Relaxed structures from a DFT study of one CH4 molecule in organosilicate glass (SiCOH) with two methyl groups to three Si (modelled as Si27C18O45H54)

They can include metastable forms, forms that only their symmetry keeps from distorting, and reference structures, such as a clean host or a free molecule. Many lattices were held, and may come from another functional. Learned potentials proposed many of the starting structures, and made any amorphous part.

A cell of the film (18 C, 54 H, 45 O and 27 Si atoms), relaxed in r2SCAN+rVV10:
144
Lattice="12.2926 -0.1886 -0.4651 -0.1906 12.2777 -0.1508 -0.4662 -0.141 12.1896" pbc="T T T"
C 3.059 7.052 -0.182
O 5.136 8.951 -0.173
O 11.086 10.463 -0.247
Si 5.031 0.532 0.045
O 10.502 2.58 -0.024
H 8.987 5.239 0.032
Si 2.163 11.365 -0.035
H 3.743 6.314 0.249
H 2.055 6.829 0.189
O 0.832 2.449 0.341
H 10.725 5.296 0.324
Si 3.598 8.739 0.293
H 8.765 12.091 0.325
O 3.566 0.07 0.557
O 5.49 3.657 0.628
C 9.754 5.587 0.734
Si 11.808 2.072 0.809
O 7.989 2.713 0.769
Si 9.619 7.395 0.924
O 7.113 10.24 0.98
Si 11.853 11.215 0.955
O 11.629 0.49 1.138
O 1.157 11.245 1.219
O 5.887 1.151 1.284
Si 6.514 2.662 1.417
O 8.11 7.82 1.393
H 9.605 5.05 1.673
O 3.458 8.998 1.881
O 10.655 8.008 2.049
Si 7.645 9.207 2.107
C 11.996 3.011 2.38
O 11.47 10.534 2.369
H -0.168 4.271 2.662
H 1.89 6.447 2.847
O 8.957 9.84 2.829
H 0.746 7.801 2.875
H 7.421 0.084 2.951
H 2.564 0.498 3.026
H 11.114 2.883 3.017
O 6.611 3.092 2.96
Si 10.515 9.363 2.966
H 3.566 3.412 3.061
O 6.488 8.959 3.184
H 0.578 2.842 3.399
C 1.622 7.372 3.37
Si 3.064 8.512 3.38
H 4.189 5.019 3.486
H 9.013 4.52 3.772
C 4.051 3.995 3.852
C 7.638 0.159 4.02
O 4.332 7.687 3.988
C 2.33 0.377 4.087
H 1.262 0.154 4.182
H 8.284 1.031 4.178
H 8.01 11.548 4.163
Si 5.678 3.262 4.3
O 2.76 9.839 4.267
O 6.727 6.627 4.364
H 1.333 7.095 4.389
Si 5.881 8.014 4.362
O 4.752 11.564 4.38
H 9.715 5.998 4.45
H 2.533 1.325 4.598
H 3.376 4.032 4.712
C 9.118 5.112 4.688
C 10.98 9.082 4.718
Si 3.167 11.349 4.718
Si 6.115 0.303 5.027
O 5.49 1.811 4.995
H 10.39 8.282 5.177
O 6.514 4.194 5.335
Si 7.442 5.529 5.327
H -0.251 9.016 5.268
H 10.808 9.998 5.294
H 9.675 4.507 5.411
C 5.948 8.854 5.984
H 5.321 9.749 5.959
H 6.962 9.161 6.25
O 2.969 11.458 6.326
O 6.502 -0.043 6.567
H 8.377 2.24 6.629
H 4.518 5.256 6.71
O 7.505 6.123 6.83
H 5.582 8.201 6.782
H 11.894 0.478 7.314
H 3.568 3.927 7.4
C 8.829 2.2 7.626
C 4.094 4.858 7.636
H 9.408 1.274 7.697
H 9.524 3.041 7.717
H 3.198 8.694 7.728
H 11.758 11.07 7.707
H 1.544 9.281 7.945
Si 3.16 11.131 7.899
H 3.358 5.577 8.013
Si 6.196 11.828 7.966
C 11.952 -0.166 8.197
C 2.581 9.422 8.267
O 7.291 10.678 8.289
O 4.724 11.275 8.311
H 9.988 5.874 8.39
Si 7.613 6.472 8.412
O 6.418 3.39 8.467
O 7.633 8.085 8.559
H 11.046 -0.018 8.794
O 2.518 -0.025 8.879
Si 7.499 2.267 8.902
Si 5.391 4.564 8.906
O 6.735 0.837 9.029
C 9.161 5.75 9.098
O 6.274 5.914 9.161
H 9.05 4.683 9.309
H 11.415 7.734 9.281
H 2.639 9.201 9.337
Si 7.706 9.504 9.311
Si 1.163 0.386 9.66
O 9.229 9.773 9.79
H 11.436 3.982 9.911
H 0.634 4.978 9.851
O 1.243 1.964 10.041
H 9.441 6.235 10.037
C 11.728 8.473 10.025
H -0.004 9.451 9.983
O 4.66 4.136 10.291
O 8.102 2.648 10.373
O 6.719 9.496 10.582
C 0.143 4.484 10.695
H 2.597 6.77 10.922
Si 10.254 9.148 10.886
O 0.883 11.808 10.893
H 9.216 -0.225 11.056
O 4.407 1.597 11.147
H 7.465 -0.118 11.228
H 0.122 8.171 11.185
Si 1.101 3.022 11.27
Si 4.162 3.186 11.475
H 0.017 5.225 11.49
O 5.117 11.385 11.456
C 8.413 0.159 11.69
O 9.477 7.962 11.684
O 2.252 9.762 11.747
Si 8.516 1.978 11.804
O 2.595 3.45 11.761
Si 5.789 9.948 11.802

A cell of the film (18 C, 54 H, 45 O and 27 Si atoms), relaxed in r2SCAN+rVV10:
144
Lattice="12.0639 -0.3809 0.3076 -0.384 12.4813 -0.1706 0.303 -0.1637 11.7878" pbc="T T T"
H 4.926 11.091 0.201
Si 6.734 0.639 0.317
O 5.47 1.651 0.267
Si 3.963 2.243 0.298
H 10.914 2.476 0.278
C 11.886 2.973 0.336
H 6.651 10.683 0.262
H 0.493 2.697 0.594
O 8.89 8.951 0.613
C 5.895 11.398 0.606
O 11.636 11.805 0.637
Si 7.492 5.065 0.663
O 2.935 1.093 0.82
O 2.259 8.024 0.839
O 0.242 9.696 0.892
O 1.213 5.602 0.986
Si 11.772 4.635 1.115
O 8.106 6.474 1.141
O 8.394 3.796 1.17
O 7.8 1.19 1.418
O 3.889 3.408 1.428
O 6.047 4.9 1.368
Si 0.054 11.181 1.509
O 3.725 6.029 1.603
Si 2.24 6.641 1.665
H 5.848 11.302 1.695
Si 8.568 7.883 1.805
Si 4.592 4.734 2.004
O 1.481 11.685 2.093
Si 8.327 2.506 2.151
H 10.896 7.348 2.332
Si 2.599 0.654 2.359
O 11.073 4.59 2.587
O 7.311 8.542 2.63
O 9.832 2.264 2.732
C 10.007 7.621 2.903
O 1.551 1.723 3.008
O 11.024 10.803 2.993
H 4.856 1.32 3.097
H 4.233 12.051 3.103
O 1.81 6.889 3.201
C 4.134 0.546 3.377
O 7.378 2.816 3.439
H 10.241 8.538 3.446
Si 10.556 3.45 3.605
O 4.685 4.597 3.623
H 9.816 6.827 3.629
O 5.742 6.944 4.017
H 8.923 0.031 4.104
Si 6.65 8.287 4.076
H 8.285 10.782 4.187
H 3.905 0.697 4.435
Si 0.689 1.952 4.373
O 3.032 8.943 4.365
O 11.778 2.852 4.451
Si 1.876 7.804 4.518
O 5.645 9.502 4.485
Si 10.639 11.376 4.471
O 9.405 4.043 4.603
C 8.827 11.658 4.556
Si 5.497 5.501 4.695
O 0.439 8.481 4.742
Si 7.855 3.544 4.827
O 11.845 0.259 4.959
O 6.919 4.843 5.067
O 7.823 8.111 5.162
Si 4.252 9.432 5.338
H 2.46 3.131 5.59
O 11.118 10.291 5.575
H 2.939 11.468 5.62
H 8.507 11.837 5.587
C 1.764 2.317 5.822
O 2.276 6.89 5.813
H 4.645 11.794 5.976
H 2.345 1.444 6.135
O 4.629 5.663 6.05
Si 11.542 8.836 6.136
C 3.839 11.064 6.094
H 6.707 1.868 6.157
H 8.46 1.669 6.325
C 7.657 2.407 6.256
O 10.212 7.916 6.303
O 4.405 8.278 6.503
Si 8.617 8.064 6.574
H 1.15 2.631 6.674
Si 3.664 6.822 6.679
H 7.615 2.975 7.19
H 8.378 5.71 7.184
H 3.637 10.945 7.162
O 8.365 9.501 7.295
H 1.198 10.161 7.272
C 0.391 9.431 7.414
C 8.061 6.662 7.619
H 6.971 6.635 7.726
H 0.844 8.494 7.753
H 5.813 11.204 8.043
H 12.039 6.038 8.271
C 3.372 6.443 8.449
H 0.247 -0.024 8.521
H 9.091 2.387 8.532
H 11.812 9.421 8.525
H 5.593 9.51 8.504
H 3.012 5.417 8.567
H 8.508 6.751 8.614
H 10.747 1.775 8.651
Si 7.939 10.215 8.681
O 8.713 11.657 8.711
C 6.118 10.437 8.76
H 10.923 4.848 8.941
H 2.638 7.116 8.904
H 0.585 5.118 8.997
H 4.308 6.533 9.012
C 9.82 1.942 9.21
C 11.82 5.438 9.159
H 1.275 12.063 9.348
C 0.69 0.086 9.518
H 0.874 1.151 9.697
H 3.743 1.895 9.69
H 2.12 10.135 9.734
H 5.793 10.759 9.752
O 8.432 9.293 9.937
Si 9.211 0.385 9.972
H 10.03 2.668 10.004
H 4.528 3.437 10.068
H 8.615 4.928 10.139
H 6.977 5.58 10.237
H 7.243 3.824 10.333
C 3.793 2.706 10.424
O 10.254 7.43 10.4
H 3.578 9.425 10.437
H 2.817 3.199 10.462
O 7.745 0.585 10.642
C 7.643 4.803 10.624
Si 11.544 6.467 10.662
O 0.767 7.783 10.689
C 2.624 9.907 10.678
O 10.863 9.975 10.684
H 0.517 3.285 10.797
Si 9.685 8.875 10.869
Si 11.243 11.54 10.964
O 10.248 -0.077 11.148
H 2.839 10.849 11.195
Si 1.593 8.764 11.69
O 11.244 5.508 11.95

A cell of the film with one added CH4 (19 C, 58 H, 45 O and 27 Si atoms), relaxed in r2SCAN+rVV10:
149
Lattice="12.0639 -0.3809 0.3076 -0.384 12.4813 -0.1706 0.303 -0.1637 11.7878" pbc="T T T"
H 4.84 8.574 0.04
H 6.658 10.7 0.245
H 4.936 11.124 0.179
Si 6.752 0.661 0.318
O 5.487 1.672 0.28
Si 3.968 2.237 0.292
H 10.929 2.464 0.291
C 11.895 2.972 0.347
H 0.51 2.705 0.606
Si 7.501 5.058 0.644
O 8.849 8.962 0.59
C 5.907 11.419 0.591
O 11.649 11.81 0.644
O 2.954 1.08 0.826
O 2.267 8.027 0.83
O 0.247 9.694 0.895
O 1.216 5.607 0.974
Si 11.774 4.636 1.121
O 8.095 6.477 1.122
O 8.397 3.81 1.208
O 6.029 4.901 1.296
O 7.816 1.201 1.425
O 3.87 3.419 1.402
Si 0.062 11.179 1.512
O 3.717 6.033 1.637
Si 2.232 6.648 1.665
H 5.853 11.313 1.679
Si 8.547 7.889 1.786
Si 4.596 4.73 1.983
O 1.486 11.684 2.103
Si 8.34 2.51 2.173
H 10.878 7.36 2.313
Si 2.613 0.649 2.366
O 11.09 4.593 2.6
O 7.288 8.54 2.616
O 9.849 2.267 2.744
C 9.988 7.636 2.882
O 1.57 1.725 3.013
O 11.027 10.794 2.992
H 4.862 1.322 3.117
H 4.253 12.048 3.099
O 1.774 6.907 3.189
C 4.146 0.537 3.386
H 10.221 8.553 3.424
O 7.394 2.803 3.467
Si 10.572 3.452 3.618
O 4.733 4.566 3.594
H 9.797 6.841 3.609
O 5.747 6.928 4.01
H 8.929 0.035 4.069
Si 6.639 8.281 4.067
H 8.279 10.792 4.18
H 3.915 0.672 4.445
Si 0.701 1.946 4.375
O 3.009 8.941 4.374
O 11.795 2.851 4.462
Si 1.849 7.805 4.516
O 5.623 9.483 4.483
Si 10.635 11.376 4.465
C 8.825 11.672 4.536
O 9.422 4.043 4.619
Si 5.508 5.481 4.682
Si 7.873 3.542 4.848
O 0.414 8.48 4.753
O 11.853 0.253 4.946
O 6.933 4.84 5.08
O 7.82 8.121 5.147
Si 4.237 9.41 5.346
H 2.477 3.098 5.613
O 11.098 10.293 5.577
H 2.948 11.457 5.646
H 8.502 11.869 5.563
C 1.771 2.29 5.834
O 2.254 6.873 5.796
O 4.606 5.632 6.015
H 4.659 11.759 6.002
H 2.341 1.408 6.145
Si 11.52 8.841 6.146
C 3.844 11.04 6.117
H 6.725 1.88 6.192
C 7.676 2.415 6.286
O 10.188 7.924 6.323
H 8.476 1.674 6.357
O 4.39 8.242 6.5
Si 8.592 8.099 6.573
H 1.154 2.604 6.684
Si 3.643 6.785 6.658
H 7.64 2.99 7.217
H 8.237 5.764 7.214
H 3.642 10.919 7.186
O 8.349 9.558 7.258
H 1.187 10.158 7.276
C 0.372 9.438 7.422
C 7.989 6.738 7.647
H 6.902 6.78 7.777
H 0.813 8.499 7.77
H 5.851 11.376 8.155
H 12.068 6.028 8.287
C 3.333 6.359 8.412
H 5.595 9.635 8.36
H 0.23 -0.02 8.526
H 2.886 5.362 8.475
H 11.795 9.441 8.529
H 9.14 2.419 8.552
H 8.458 6.809 8.632
H 10.784 1.775 8.658
Si 7.952 10.257 8.661
O 8.736 11.692 8.709
C 6.132 10.505 8.755
H 10.888 4.882 8.921
H 2.662 7.066 8.909
H 0.534 5.079 9.019
H 4.275 6.335 8.97
C 9.865 1.96 9.225
C 11.802 5.433 9.166
H 1.276 12.111 9.345
C 0.677 0.107 9.519
H 0.834 1.177 9.69
H 3.75 1.84 9.687
H 2.013 10.199 9.766
H 5.796 10.681 9.779
O 8.461 9.312 9.892
Si 9.232 0.41 9.981
H 10.095 2.682 10.016
H 4.539 3.387 10.034
H 5.535 8.065 10.117
H 8.715 4.849 10.155
H 7.062 5.475 10.152
H 7.354 3.731 10.345
H 3.502 9.42 10.309
C 3.802 2.666 10.404
H 2.827 3.162 10.43
O 10.252 7.435 10.411
O 7.763 0.622 10.643
C 7.724 4.731 10.603
Si 11.536 6.463 10.669
O 0.764 7.772 10.693
C 2.588 9.915 10.652
O 10.871 9.981 10.699
H 0.526 3.286 10.809
Si 9.685 8.887 10.857
Si 11.248 11.547 10.975
C 5.662 7.733 11.149
O 10.249 -0.073 11.166
H 2.87 10.826 11.191
H 5.245 6.734 11.278
H 6.725 7.727 11.388
Si 1.591 8.762 11.684
O 11.236 5.503 11.958

A cell of the film with one added CH4 (19 C, 58 H, 45 O and 27 Si atoms), relaxed in r2SCAN+rVV10:
149
Lattice="12.0639 -0.3809 0.3076 -0.384 12.4813 -0.1706 0.303 -0.1637 11.7878" pbc="T T T"
H 4.896 11.079 0.23
O 5.448 1.655 0.297
Si 3.949 2.269 0.35
H 10.97 2.464 0.284
C 11.942 2.962 0.293
H 6.622 10.682 0.326
Si 6.703 0.63 0.355
H 0.572 2.694 0.532
Si 7.471 5.063 0.63
O 8.882 8.954 0.61
O 11.673 11.813 0.643
C 5.855 11.394 0.651
O 2.304 8.017 0.82
O 2.914 1.131 0.882
O 1.292 5.585 0.944
O 0.295 9.699 0.882
O 8.368 3.772 1.091
Si 11.847 4.63 1.06
O 8.152 6.453 1.072
O 7.779 1.178 1.448
O 6.064 4.939 1.415
O 3.905 3.44 1.472
Si 0.083 11.176 1.509
O 3.753 6.06 1.723
Si 2.259 6.65 1.674
H 5.789 11.304 1.74
Si 8.583 7.851 1.778
Si 8.312 2.523 2.123
Si 4.62 4.748 2.07
O 1.489 11.694 2.131
H 10.92 7.346 2.303
Si 2.57 0.682 2.414
O 11.141 4.597 2.526
O 7.31 8.458 2.617
O 9.822 2.306 2.701
C 10.024 7.598 2.874
O 1.484 1.721 3.049
O 11.03 10.765 2.97
H 4.774 1.446 3.201
O 1.731 6.914 3.177
H 4.247 12.161 3.16
O 7.369 2.873 3.405
H 10.242 8.511 3.431
C 4.093 0.625 3.452
Si 10.554 3.505 3.551
H 9.845 6.79 3.589
O 4.73 4.551 3.68
H 8.843 -0.073 3.965
H 8.263 10.665 3.978
O 5.868 6.84 4.109
Si 6.699 8.227 4.089
O 3.042 8.905 4.343
Si 0.577 1.944 4.384
Si 10.563 11.345 4.42
C 8.74 11.549 4.412
H 3.844 0.735 4.51
O 11.719 2.881 4.46
O 9.393 4.177 4.485
Si 1.855 7.802 4.511
O 5.658 9.419 4.47
Si 7.921 3.515 4.809
Si 5.529 5.418 4.789
O 0.442 8.518 4.766
O 11.682 0.276 4.91
O 7.907 8.15 5.148
O 6.887 4.68 5.253
Si 4.264 9.388 5.318
H 8.344 11.686 5.422
O 11.061 10.3 5.555
H 2.979 11.444 5.594
H 2.292 3.08 5.7
O 2.259 6.868 5.792
C 1.601 2.25 5.879
H 4.692 11.755 5.915
H 7.27 1.485 6.019
H 9.024 1.721 6.079
C 8.059 2.235 6.119
H 4.907 2.395 6.129
O 4.601 5.632 6.093
C 3.882 11.035 6.055
H 2.189 1.374 6.173
Si 11.542 8.877 6.154
O 10.24 7.927 6.377
O 4.388 8.25 6.501
Si 8.639 8.106 6.594
H 0.961 2.52 6.727
Si 3.632 6.803 6.684
H 7.954 2.697 7.104
H 3.698 10.93 7.129
C 4.891 2.521 7.215
H 8.297 5.765 7.231
O 8.381 9.557 7.287
H 1.211 10.253 7.251
C 0.405 9.527 7.414
H 3.879 2.777 7.528
H 5.568 3.33 7.493
C 8.009 6.737 7.64
H 5.203 1.594 7.7
H 6.916 6.756 7.716
H 0.857 8.598 7.776
H 5.817 11.216 8.07
H 12.037 6.101 8.217
C 3.326 6.447 8.455
H 5.623 9.513 8.511
H 11.827 9.533 8.519
H 2.984 5.415 8.586
H 8.428 6.827 8.646
H 10.67 1.851 8.694
H 9.012 2.469 8.713
Si 7.959 10.242 8.69
O 8.729 11.685 8.748
H 12.252 -0.349 8.843
C 6.136 10.444 8.776
H 10.921 4.917 8.895
H 0.589 5.155 8.907
H 2.584 7.114 8.903
H 4.261 6.556 9.017
C 11.833 5.49 9.101
C 9.78 1.987 9.317
H 1.238 12.085 9.314
C 0.66 0.12 9.522
H 0.861 1.179 9.714
H 2.148 10.179 9.745
H 3.547 1.921 9.794
H 5.81 10.75 9.773
O 8.457 9.293 9.923
Si 9.199 0.396 10.031
H 10.036 2.668 10.136
H 4.52 3.374 10.058
H 8.489 4.921 10.076
H 6.86 5.585 10.241
H 7.119 3.827 10.326
O 10.288 7.447 10.411
H 3.615 9.443 10.401
C 3.742 2.739 10.493
H 2.831 3.337 10.591
C 7.536 4.803 10.6
Si 11.589 6.489 10.628
O 7.719 0.556 10.682
H 0.529 3.26 10.738
O 0.813 7.804 10.661
C 2.67 9.925 10.673
O 10.871 9.993 10.706
Si 9.701 8.884 10.873
Si 11.244 11.558 10.986
O 10.24 -0.071 11.203
H 2.899 10.853 11.208
Si 1.643 8.769 11.675
O 11.32 5.502 11.898

A cell of the film with one added CH4 (19 C, 58 H, 45 O and 27 Si atoms), relaxed in r2SCAN+rVV10:
149
Lattice="12.0639 -0.3809 0.3076 -0.384 12.4813 -0.1706 0.303 -0.1637 11.7878" pbc="T T T"
Si 6.646 0.715 0.175
Si 3.929 2.365 0.317
C 11.831 2.946 0.279
H 6.607 10.791 0.282
C 5.756 11.474 0.39
H 0.426 2.654 0.533
Si 7.445 5.131 0.706
O 8.922 8.997 0.694
O 11.6 11.828 0.676
O 2.926 1.181 0.812
O 2.222 7.965 0.858
O 0.27 9.716 0.875
O 1.189 5.538 0.976
O 8.322 3.809 1.113
Si 11.738 4.601 1.074
O 8.18 6.5 1.124
O 7.629 1.234 1.366
H 5.408 11.393 1.424
Si 0.082 11.191 1.511
O 4.058 3.359 1.596
O 6.082 5.05 1.569
O 3.681 5.972 1.659
Si 2.194 6.581 1.682
Si 8.625 7.881 1.851
O 1.521 11.713 2.047
Si 8.223 2.524 2.099
Si 4.621 4.758 2.144
Si 2.611 0.694 2.342
H 10.96 7.333 2.321
O 11.024 4.545 2.537
O 9.726 2.243 2.676
O 7.368 8.481 2.716
C 10.084 7.597 2.918
H 4.928 1.255 3.01
O 1.54 1.728 3.009
O 11.097 10.773 3.034
O 1.732 6.82 3.212
H 4.164 12.036 3.188
C 4.147 0.573 3.361
O 7.292 2.858 3.394
Si 10.484 3.413 3.548
H 10.333 8.501 3.474
H 9.907 6.787 3.631
O 4.648 4.65 3.764
H 8.963 -0.006 4.103
H 8.352 10.734 4.112
O 5.888 6.882 4.2
Si 6.761 8.243 4.189
O 3.177 8.776 4.279
H 3.937 0.848 4.399
Si 0.663 1.955 4.364
O 11.69 2.794 4.399
O 9.35 4.036 4.546
Si 1.929 7.752 4.506
Si 10.677 11.347 4.499
C 8.861 11.605 4.536
O 5.741 9.446 4.597
Si 7.836 3.454 4.82
O 0.577 8.575 4.753
Si 5.519 5.46 4.86
O 11.876 0.234 4.992
O 7.973 8.123 5.236
O 6.867 4.673 5.258
Si 4.285 9.366 5.331
H 2.398 3.227 5.541
H 2.827 11.324 5.496
O 11.137 10.275 5.622
H 8.498 11.742 5.559
C 1.725 2.401 5.8
O 2.284 6.843 5.818
H 4.511 11.791 5.766
H 7.041 1.411 5.871
C 3.766 11.017 5.968
H 2.332 1.553 6.133
C 7.807 2.154 6.119
H 8.763 1.631 6.206
O 4.643 5.663 6.202
Si 11.645 8.842 6.168
O 10.376 7.835 6.321
H 1.106 2.722 6.645
Si 8.789 7.999 6.632
O 4.36 8.279 6.565
Si 3.631 6.821 6.752
H 3.609 10.975 7.05
H 7.548 2.581 7.091
H 8.52 5.631 7.182
H 1.242 10.224 7.341
O 8.605 9.413 7.41
C 0.47 9.456 7.456
H 4.693 1.98 7.594
C 8.215 6.577 7.638
H 5.955 10.78 7.574
H 5.83 0.611 7.737
H 7.125 6.559 7.746
H 0.959 8.533 7.782
H 11.941 6.12 8.244
C 5.141 1.257 8.28
H 9.143 2.385 8.453
C 3.277 6.478 8.516
H 0.299 -0.034 8.556
H 10.797 1.77 8.586
H 2.918 5.452 8.643
H 8.66 6.644 8.635
H 5.696 9.377 8.61
H 11.86 9.396 8.564
C 6.191 10.351 8.553
H 4.356 0.645 8.731
Si 8.013 10.191 8.694
O 8.741 11.655 8.707
H 10.838 4.92 8.916
H 0.508 5.171 8.921
H 2.53 7.156 8.94
H 5.689 1.778 9.066
C 9.869 1.948 9.14
C 11.745 5.499 9.123
H 4.197 6.579 9.103
H 5.767 11.01 9.315
H 1.298 12.055 9.424
C 0.718 0.09 9.561
H 0.908 1.155 9.728
H 2.182 10.098 9.746
Si 9.239 0.413 9.932
H 3.163 2.454 9.887
H 10.078 2.687 9.921
O 8.394 9.352 10.045
H 8.366 4.938 10.128
H 4.363 3.718 10.186
H 6.931 3.95 10.428
H 6.8 5.725 10.351
O 10.224 7.47 10.448
H 3.618 9.342 10.447
O 7.766 0.665 10.563
C 3.575 3.117 10.652
H 0.466 3.256 10.742
C 7.427 4.893 10.687
Si 11.511 6.49 10.657
O 0.748 7.786 10.688
C 2.677 9.848 10.689
O 10.851 10.007 10.708
Si 9.673 8.916 10.935
H 2.788 3.799 10.99
Si 11.236 11.569 10.989
O 10.249 -0.033 11.139
H 2.914 10.777 11.217
H 5.257 10.955 11.525
Si 1.602 8.738 11.693
O 5.696 1.572 11.798
O 11.235 5.499 11.922
H 11.153 2.306 12.008

A cell of the film with one added CH4 (19 C, 58 H, 45 O and 27 Si atoms), relaxed in r2SCAN+rVV10:
149
Lattice="12.0639 -0.3809 0.3076 -0.384 12.4813 -0.1706 0.303 -0.1637 11.7878" pbc="T T T"
C -0.071 3.375 -0.02
H 11.021 2.493 0.285
Si 6.696 0.602 0.449
O 5.464 1.654 0.384
Si 3.977 2.3 0.389
H 4.875 11.066 0.358
H 0.628 2.728 0.523
H 6.597 10.664 0.492
O 8.938 8.958 0.649
Si 7.498 5.09 0.673
O 11.691 11.848 0.652
O 2.33 8.065 0.832
C 5.828 11.386 0.791
O 2.912 1.192 0.923
O 1.33 5.629 0.95
O 0.319 9.746 0.924
O 8.359 3.763 1.096
Si 11.891 4.662 1.053
O 8.233 6.45 1.123
O 7.807 1.167 1.499
O 3.94 3.498 1.482
O 6.101 5.004 1.48
Si 0.089 11.227 1.536
Si 2.286 6.698 1.686
O 3.782 6.114 1.752
Si 8.649 7.857 1.821
H 5.741 11.317 1.88
Si 8.328 2.53 2.15
Si 4.645 4.8 2.102
O 1.484 11.76 2.174
H 10.987 7.36 2.342
Si 2.562 0.748 2.455
O 11.174 4.631 2.512
O 9.846 2.345 2.72
O 7.371 8.456 2.657
C 10.096 7.624 2.914
O 11.024 10.828 2.986
O 1.478 1.794 3.08
O 1.745 6.966 3.186
H 4.228 12.227 3.22
H 4.764 1.51 3.253
O 7.389 2.886 3.435
H 10.318 8.549 3.448
C 4.077 0.693 3.503
Si 10.569 3.564 3.549
H 9.919 6.832 3.647
O 4.733 4.588 3.712
H 8.811 -0.067 4.022
H 8.283 10.666 4.024
O 5.904 6.859 4.149
Si 6.754 8.235 4.127
O 3.114 8.931 4.332
Si 0.565 2.013 4.413
O 9.395 4.269 4.441
Si 10.568 11.402 4.443
O 11.716 2.958 4.493
Si 1.9 7.859 4.513
O 5.726 9.44 4.502
C 8.74 11.559 4.46
H 3.821 0.81 4.559
Si 7.956 3.56 4.816
Si 5.544 5.441 4.824
O 0.51 8.617 4.771
O 11.655 0.353 4.917
O 7.957 8.148 5.19
O 6.892 4.686 5.288
Si 4.319 9.416 5.327
H 8.35 11.678 5.475
O 11.111 10.379 5.579
H 3.024 11.469 5.591
H 2.292 3.117 5.742
O 2.285 6.922 5.798
H 9.122 1.723 5.933
C 1.586 2.299 5.916
H 4.735 11.789 5.914
C 8.228 2.321 6.138
H 5.004 2.467 6.14
O 4.616 5.664 6.126
C 3.928 11.065 6.056
H 2.155 1.412 6.211
Si 11.603 8.955 6.166
H 7.381 1.643 6.265
O 10.313 7.991 6.384
O 4.42 8.285 6.518
Si 8.71 8.111 6.625
Si 3.651 6.846 6.702
H 0.944 2.579 6.759
H 8.39 2.846 7.081
H 3.742 10.961 7.129
C 4.958 2.547 7.229
H 8.47 5.748 7.203
O 8.409 9.541 7.342
H 1.249 10.351 7.28
C 0.468 9.596 7.428
H 3.956 2.859 7.522
H 5.681 3.292 7.565
C 8.153 6.695 7.65
H 5.187 1.579 7.682
H 7.063 6.666 7.754
H 0.953 8.672 7.758
H 0.019 6.545 7.91
H 5.814 11.222 8.142
C 3.332 6.5 8.473
H 5.631 9.501 8.516
H 11.884 9.558 8.548
H 2.984 5.471 8.608
H 8.595 6.773 8.647
H 10.428 1.955 8.658
Si 7.964 10.238 8.732
C 6.139 10.424 8.816
O 8.716 11.691 8.784
H 12.224 -0.314 8.855
H 10.968 4.973 8.887
H 0.636 5.213 8.9
H 2.592 7.173 8.915
H 8.768 2.51 8.951
H 4.266 6.606 9.038
C 11.879 5.547 9.097
H 1.231 12.149 9.308
C 9.632 2.022 9.406
C 0.642 0.164 9.527
H 0.823 1.228 9.717
H 3.577 1.924 9.832
H 2.148 10.254 9.782
H 5.817 10.691 9.826
O 8.463 9.31 9.982
Si 9.158 0.383 10.089
H 4.603 3.346 10.065
H 8.478 4.953 10.106
H 9.977 2.664 10.224
H 6.891 5.702 10.316
H 7.054 3.932 10.358
O 10.311 7.473 10.416
H 3.621 9.515 10.42
C 3.804 2.748 10.514
H 2.915 3.381 10.597
C 7.529 4.877 10.645
Si 11.624 6.531 10.631
H 0.574 3.293 10.73
O 0.83 7.862 10.684
C 2.677 9.992 10.704
O 10.89 10.017 10.724
O 7.681 0.459 10.761
Si 9.726 8.903 10.904
Si 11.25 11.586 11.002
O 10.239 -0.058 11.233
H 2.908 10.916 11.245
Si 1.66 8.824 11.702
O 11.361 5.527 11.888
